Relaxed point defects in Dy2O3 (P-3m1)

Each is one defect in a periodic cell, named by the atoms that it adds and removes. Nearby atoms may have rearranged, and its site needn't be the most stable one. Unless it was free, the lattice is the bulk crystal's, which may come from another functional.

Zr in place of one Dy atom (Dy27O42Zr, charge -1), loosely relaxed in r2SCAN:
70
Lattice="1.8281 -9.4989 0 -7.3122 -6.3326 -5.8077 9.1403 -3.1663 -5.8077" pbc="T T T"
O 3.645 -18.759 -11.499
Dy 1.862 -13.832 -10.201
Dy 0.073 -10.472 -10.121
Dy 3.587 -10.497 -10.124
Zr 3.666 -17.182 -9.973
O 1.822 -11.719 -9.678
O 3.671 -14.975 -9.609
O -0.011 -14.774 -9.564
O -0.091 -8.297 -9.594
O 3.747 -8.337 -9.597
O -1.815 -13.718 -7.911
O 1.849 -13.704 -7.899
O 5.489 -13.744 -7.899
O -0.073 -10.583 -7.883
O 3.735 -10.606 -7.884
O 7.297 -10.568 -7.943
O 5.476 -7.393 -7.868
O -1.845 -7.393 -7.823
O 1.84 -7.302 -7.802
Dy 1.819 -11.527 -7.358
Dy 0.015 -14.765 -7.276
Dy 3.657 -14.735 -7.253
Dy -1.861 -11.619 -7.268
Dy 5.516 -11.639 -7.287
Dy 0.052 -8.471 -7.302
Dy 3.616 -8.486 -7.3
Dy 7.313 -8.458 -7.285
Dy -3.678 -8.44 -7.221
Dy 5.497 -5.299 -7.241
O -3.55 -12.654 -5.872
O 9.026 -9.477 -5.912
O 7.31 -6.389 -5.881
O 0.014 -12.656 -5.822
O 3.683 -12.658 -5.793
O 7.263 -12.586 -5.799
O -5.506 -9.62 -5.836
O -1.819 -9.538 -5.8
O 1.834 -9.536 -5.838
O 5.474 -9.541 -5.817
O -3.652 -6.28 -5.819
O 0.029 -6.287 -5.817
O 3.673 -6.313 -5.796
Dy -1.752 -13.683 -4.391
Dy -3.67 -10.617 -4.379
Dy 3.628 -10.558 -4.361
Dy 0.005 -10.538 -4.364
Dy 7.211 -10.53 -4.377
Dy -1.847 -7.405 -4.406
Dy 1.843 -7.367 -4.383
Dy 5.488 -7.363 -4.391
Dy 0.022 -4.224 -4.401
Dy 3.665 -4.202 -4.358
O -3.684 -8.474 -3.834
O 0.01 -8.43 -3.783
O 3.665 -8.448 -3.769
O -1.799 -5.287 -3.783
O 1.845 -5.274 -3.758
O 5.507 -5.255 -3.8
O -1.793 -11.592 -3.726
O 1.815 -11.614 -3.733
O 5.424 -11.594 -3.693
O 1.837 -7.385 -2.093
O 0.009 -4.241 -2.106
O 3.646 -4.211 -2.069
O 0.021 -10.519 -1.992
O 3.603 -10.54 -1.969
Dy -0.007 -8.378 -1.442
Dy 3.674 -8.399 -1.434
Dy 1.83 -5.291 -1.428
Dy -0.025 -2.188 -1.445

Zr in place of one Dy atom (Dy27O42Zr, atomic moments summing to 0.7 μB), loosely relaxed in r2SCAN:
70
Lattice="1.8281 -9.4989 0 -7.3122 -6.3326 -5.8077 9.1403 -3.1663 -5.8077" pbc="T T T"
O 3.636 -18.769 -11.505
Dy 1.868 -13.791 -10.187
Dy 3.629 -10.497 -10.151
Zr 3.638 -17.097 -10.054
Dy 0.04 -10.503 -10.146
O 3.671 -14.962 -9.586
O 0.006 -14.772 -9.566
O 1.837 -11.658 -9.632
O -0.067 -8.352 -9.559
O 3.692 -8.346 -9.578
O -1.806 -13.707 -7.892
O 1.861 -13.721 -7.893
O 5.47 -13.733 -7.881
O 7.286 -10.56 -7.901
O -0.001 -10.545 -7.888
O 3.67 -10.54 -7.893
O 1.819 -7.392 -7.85
O 5.495 -7.381 -7.873
O -1.862 -7.382 -7.842
Dy 0.015 -14.762 -7.269
Dy 3.661 -14.792 -7.252
Dy -1.824 -11.602 -7.264
Dy 1.834 -11.592 -7.292
Dy 5.478 -11.618 -7.272
Dy 7.312 -8.453 -7.267
Dy 3.664 -8.433 -7.257
Dy -3.681 -8.446 -7.231
Dy -0.02 -8.441 -7.244
Dy 5.49 -5.274 -7.246
O -3.574 -12.655 -5.856
O 7.322 -6.366 -5.851
O 0.022 -12.655 -5.824
O 3.65 -12.64 -5.81
O 7.266 -12.613 -5.798
O -5.49 -9.602 -5.805
O -1.814 -9.505 -5.813
O 1.836 -9.526 -5.803
O 5.476 -9.508 -5.816
O 9.111 -9.535 -5.841
O -3.665 -6.29 -5.794
O 0.016 -6.325 -5.831
O 3.664 -6.347 -5.823
Dy -1.783 -13.687 -4.382
Dy -3.674 -10.605 -4.365
Dy 7.24 -10.534 -4.373
Dy -1.848 -7.397 -4.371
Dy 1.84 -7.385 -4.36
Dy 5.501 -7.372 -4.372
Dy 0.02 -4.232 -4.377
Dy 3.664 -4.203 -4.356
Dy 3.626 -10.553 -4.342
Dy 0.014 -10.538 -4.348
O -3.689 -8.463 -3.796
O -0.001 -8.431 -3.763
O 3.675 -8.445 -3.753
O -1.809 -5.279 -3.768
O 1.849 -5.278 -3.765
O 5.508 -5.254 -3.784
O -1.801 -11.585 -3.732
O 1.818 -11.627 -3.72
O 5.435 -11.596 -3.71
O 1.839 -7.389 -2.089
O 0.016 -4.256 -2.074
O 3.662 -4.216 -2.064
O 0.024 -10.527 -1.995
O 3.607 -10.542 -1.969
Dy -0.004 -8.386 -1.436
Dy 3.675 -8.399 -1.431
Dy 1.848 -5.303 -1.418
Dy -0.019 -2.188 -1.445

Zr in place of one Dy atom (Dy53O81Zr, charge +1), relaxed in r2SCAN:
135
Lattice="10.9683 0 -5.8077 -5.4842 9.4989 -5.8077 5.4842 9.4989 5.8077" pbc="T T T"
O 5.469 7.413 -9.586
O 3.748 10.617 -9.559
O 7.207 10.607 -9.568
O 3.643 8.479 -7.879
O 7.309 8.464 -7.878
O 5.482 11.609 -7.925
Dy 7.266 4.251 -7.272
Dy 5.467 7.418 -7.262
Dy 9.125 13.691 -7.261
Dy 1.821 7.407 -7.244
Dy 9.123 7.381 -7.246
Dy 0.003 10.572 -7.247
Dy 3.661 10.567 -7.213
Dy 7.296 10.555 -7.217
Dy 5.494 13.707 -7.215
O 5.508 3.188 -5.803
O -0.01 6.35 -5.794
O 7.318 6.345 -5.812
O 10.977 6.3 -5.759
O 3.664 6.363 -5.809
O -1.86 9.51 -5.759
O 1.837 9.509 -5.798
O 5.484 9.531 -5.819
O 9.13 9.502 -5.795
O 7.283 12.647 -5.819
O 0.007 12.656 -5.809
O 3.685 12.651 -5.818
O 10.938 12.656 -5.809
O 5.488 15.82 -5.795
O 9.129 15.832 -5.809
O 10.957 0.189 -5.736
O 9.316 3.071 -5.733
Dy 7.323 2.111 -4.361
Dy 5.504 5.292 -4.367
Dy 9.176 5.277 -4.36
Dy -3.661 8.454 -4.361
Dy -1.844 11.585 -4.36
Dy 10.945 14.788 -4.369
Dy 9.124 17.969 -4.36
Zr 10.96 2.108 -4.303
Dy 1.828 5.273 -4.346
Dy -0.009 8.426 -4.341
Dy 3.653 8.436 -4.338
Dy 7.333 8.446 -4.34
Dy 10.991 8.446 -4.341
Dy 1.819 11.593 -4.339
Dy 5.485 11.609 -4.316
Dy 9.151 11.609 -4.338
Dy 3.653 14.783 -4.338
Dy 7.301 14.792 -4.34
O 10.983 4.106 -3.759
O -0.004 4.232 -3.759
O 7.344 4.224 -3.782
O -1.837 13.696 -3.773
O 5.49 1.075 -3.741
O 3.676 4.24 -3.749
O -1.848 7.38 -3.738
O 1.826 7.381 -3.732
O 5.496 7.401 -3.747
O 9.159 7.384 -3.744
O 12.815 7.375 -3.738
O -0.012 10.542 -3.743
O 3.656 10.549 -3.733
O 7.317 10.558 -3.732
O 10.98 10.558 -3.73
O 1.835 13.705 -3.744
O 5.48 13.722 -3.731
O 9.123 13.723 -3.746
O 12.77 13.731 -3.748
O 3.649 16.893 -3.73
O 7.307 16.903 -3.743
O 7.33 2.106 -2.07
O 5.519 5.277 -2.063
O 9.181 5.27 -2.075
O 12.783 5.265 -2.068
O -1.854 11.58 -2.072
O -0.015 14.745 -2.06
O 10.948 14.807 -2.064
O 3.647 2.126 -2.028
O -1.836 5.256 -2.02
O 1.837 5.253 -2.026
O -0.008 8.422 -2.034
O 3.659 8.43 -2.036
O 7.334 8.443 -2.041
O 10.992 8.447 -2.034
O 1.818 11.593 -2.04
O 5.484 11.609 -2.017
O 9.153 11.617 -2.036
O 12.819 11.632 -2.02
O 3.645 14.782 -2.036
O 7.302 14.794 -2.04
O 5.47 17.96 -2.035
Dy 3.698 4.243 -1.461
Dy 7.347 4.223 -1.457
Dy 0 16.837 -1.462
Dy 1.805 1.075 -1.435
Dy 0.003 4.191 -1.436
Dy 1.831 7.375 -1.431
Dy 5.503 7.393 -1.439
Dy 9.161 7.385 -1.436
Dy 12.813 7.377 -1.438
Dy -0.013 10.539 -1.436
Dy 3.651 10.542 -1.429
Dy 7.326 10.555 -1.429
Dy 10.983 10.564 -1.431
Dy 14.656 10.57 -1.435
Dy 1.826 13.702 -1.438
Dy 5.477 13.73 -1.428
Dy 9.125 13.733 -1.439
Dy 3.642 16.893 -1.43
O 3.665 6.303 0.005
O 7.336 6.31 -0.003
O 1.821 9.483 0.013
O 5.493 9.477 0.013
O 9.16 9.497 0.011
O 12.824 9.522 0.048
O 3.634 12.67 0.013
O 7.328 12.681 0.011
O 1.799 15.841 0.005
O 1.696 3.081 0.057
Dy 1.828 5.268 1.447
Dy 5.489 5.252 1.44
Dy 5.487 11.61 1.439
Dy 3.669 8.439 1.461
Dy 7.309 8.448 1.463
Dy 10.956 8.458 1.466
Dy 1.836 11.612 1.464
Dy 9.141 11.622 1.459
Dy 3.647 14.769 1.461
O 3.652 10.546 2.05
O 7.325 10.554 2.049
O 5.491 7.361 2.061
O 5.488 11.611 3.691
O 3.679 8.446 3.785
O 7.285 8.453 3.788

Zr in place of one Dy atom (Dy27O42Zr, atomic moments summing to 0.7 μB), relaxed in HSE06:
70
Lattice="1.8281 -9.4989 0 -7.3122 -6.3326 -5.8077 9.1403 -3.1663 -5.8077" pbc="T T T"
O 3.636 -18.765 -11.492
Dy 1.865 -13.786 -10.18
Zr 3.638 -17.089 -10.051
Dy 0.036 -10.51 -10.136
Dy 3.635 -10.505 -10.139
O 3.669 -14.951 -9.582
O 0.006 -14.772 -9.566
O 1.838 -11.653 -9.625
O -0.062 -8.359 -9.558
O 3.687 -8.352 -9.575
O -1.804 -13.707 -7.892
O 1.86 -13.722 -7.893
O 5.469 -13.736 -7.883
O 7.283 -10.56 -7.902
O 0.005 -10.545 -7.888
O 3.669 -10.54 -7.892
O 5.491 -7.381 -7.873
O -1.858 -7.383 -7.842
O 1.821 -7.4 -7.849
Dy 0.015 -14.765 -7.276
Dy 3.659 -14.797 -7.263
Dy -1.823 -11.602 -7.271
Dy 1.835 -11.595 -7.293
Dy 5.477 -11.622 -7.28
Dy 7.311 -8.45 -7.278
Dy 3.665 -8.437 -7.256
Dy 5.492 -5.274 -7.256
Dy -3.679 -8.444 -7.241
Dy -0.018 -8.444 -7.25
O -3.564 -12.65 -5.861
O 7.321 -6.365 -5.852
O 0.022 -12.657 -5.826
O 3.65 -12.639 -5.813
O 7.262 -12.617 -5.8
O -5.489 -9.606 -5.809
O -1.808 -9.504 -5.817
O 1.836 -9.527 -5.795
O 5.477 -9.508 -5.816
O 9.092 -9.529 -5.85
O -3.668 -6.293 -5.793
O 0.018 -6.326 -5.831
O 3.664 -6.348 -5.825
Dy -1.787 -13.688 -4.376
Dy -3.673 -10.605 -4.359
Dy 7.246 -10.535 -4.367
Dy -1.847 -7.396 -4.364
Dy 5.5 -7.373 -4.365
Dy 0.021 -4.233 -4.37
Dy 3.626 -10.552 -4.334
Dy 0.013 -10.536 -4.34
Dy 1.84 -7.385 -4.35
Dy 3.663 -4.2 -4.349
O -3.685 -8.465 -3.795
O -0.001 -8.429 -3.76
O -1.811 -5.278 -3.771
O 1.849 -5.278 -3.767
O 5.505 -5.255 -3.782
O -1.802 -11.586 -3.734
O 1.817 -11.627 -3.722
O 5.438 -11.594 -3.713
O 3.675 -8.444 -3.75
O 1.839 -7.387 -2.082
O 0.015 -4.254 -2.075
O 3.664 -4.215 -2.066
O 0.023 -10.525 -1.996
O 3.607 -10.542 -1.97
Dy -0.021 -2.185 -1.455
Dy -0.008 -8.386 -1.444
Dy 3.678 -8.399 -1.44
Dy 1.849 -5.297 -1.431

Zr in place of one Dy atom (Dy27O42Zr, charge -1, atomic moments summing to 1.5 μB), relaxed in HSE06:
70
Lattice="1.8281 -9.4989 0 -7.3122 -6.3326 -5.8077 9.1403 -3.1663 -5.8077" pbc="T T T"
Zr 3.676 -16.841 -10.481
Dy 1.88 -13.739 -10.137
Dy 3.627 -10.459 -10.139
Dy 0.064 -10.433 -10.113
O 0.029 -14.761 -9.583
O 1.844 -11.616 -9.576
O 3.68 -14.937 -9.458
O 0.112 -8.32 -9.435
O 3.471 -8.313 -9.446
O -1.854 -13.702 -7.89
O 1.852 -13.719 -7.874
O 5.508 -13.702 -7.863
O 7.315 -10.587 -7.932
O 3.663 -10.509 -7.903
O -1.893 -7.359 -7.857
O 5.45 -7.378 -7.853
O 0.04 -10.494 -7.817
Dy -0.007 -14.734 -7.261
Dy 5.472 -11.582 -7.285
Dy -3.676 -8.496 -7.293
Dy 3.681 -14.701 -7.197
Dy -1.822 -11.585 -7.242
Dy 1.851 -11.592 -7.236
Dy 3.688 -8.453 -7.179
Dy 7.281 -8.471 -7.247
Dy -0.084 -8.406 -7.202
Dy 5.52 -5.273 -7.245
O 1.814 -7.363 -6.933
O 3.696 -12.629 -5.882
O -1.909 -9.477 -5.887
O 5.512 -9.532 -5.886
O 7.354 -6.372 -5.857
O 0.018 -12.657 -5.816
O 7.426 -12.62 -5.779
O -3.489 -12.545 -5.806
O -5.503 -9.63 -5.802
O 9.072 -9.621 -5.824
O -0.347 -6.194 -5.761
O 9.046 -3.174 -5.782
O 1.9 -9.811 -5.706
O -3.798 -6.241 -5.73
O 3.961 -6.174 -5.737
Dy 1.851 -7.434 -4.483
Dy -3.671 -10.587 -4.354
Dy 0.07 -10.619 -4.359
Dy -1.877 -7.353 -4.381
Dy 5.521 -7.314 -4.352
Dy 3.716 -4.25 -4.37
Dy -1.926 -13.697 -4.33
Dy 3.639 -10.608 -4.342
Dy 7.367 -10.551 -4.348
Dy -0.073 -4.303 -4.341
O -0.009 -8.458 -3.906
O 3.685 -8.454 -3.865
O 1.831 -5.32 -3.933
O 5.511 -11.622 -3.766
O -3.718 -8.442 -3.793
O 1.85 -11.712 -3.682
O -1.809 -11.586 -3.74
O -1.926 -5.256 -3.69
O 5.582 -5.216 -3.698
O 1.824 -7.421 -2.186
O 0.049 -10.555 -2.088
O 0.012 -4.32 -2.053
O 3.624 -4.257 -2.116
O 3.638 -10.563 -2.02
Dy 0.002 -8.453 -1.527
Dy 3.636 -8.43 -1.454
Dy 1.839 -5.352 -1.449
Dy -0.013 -2.19 -1.432
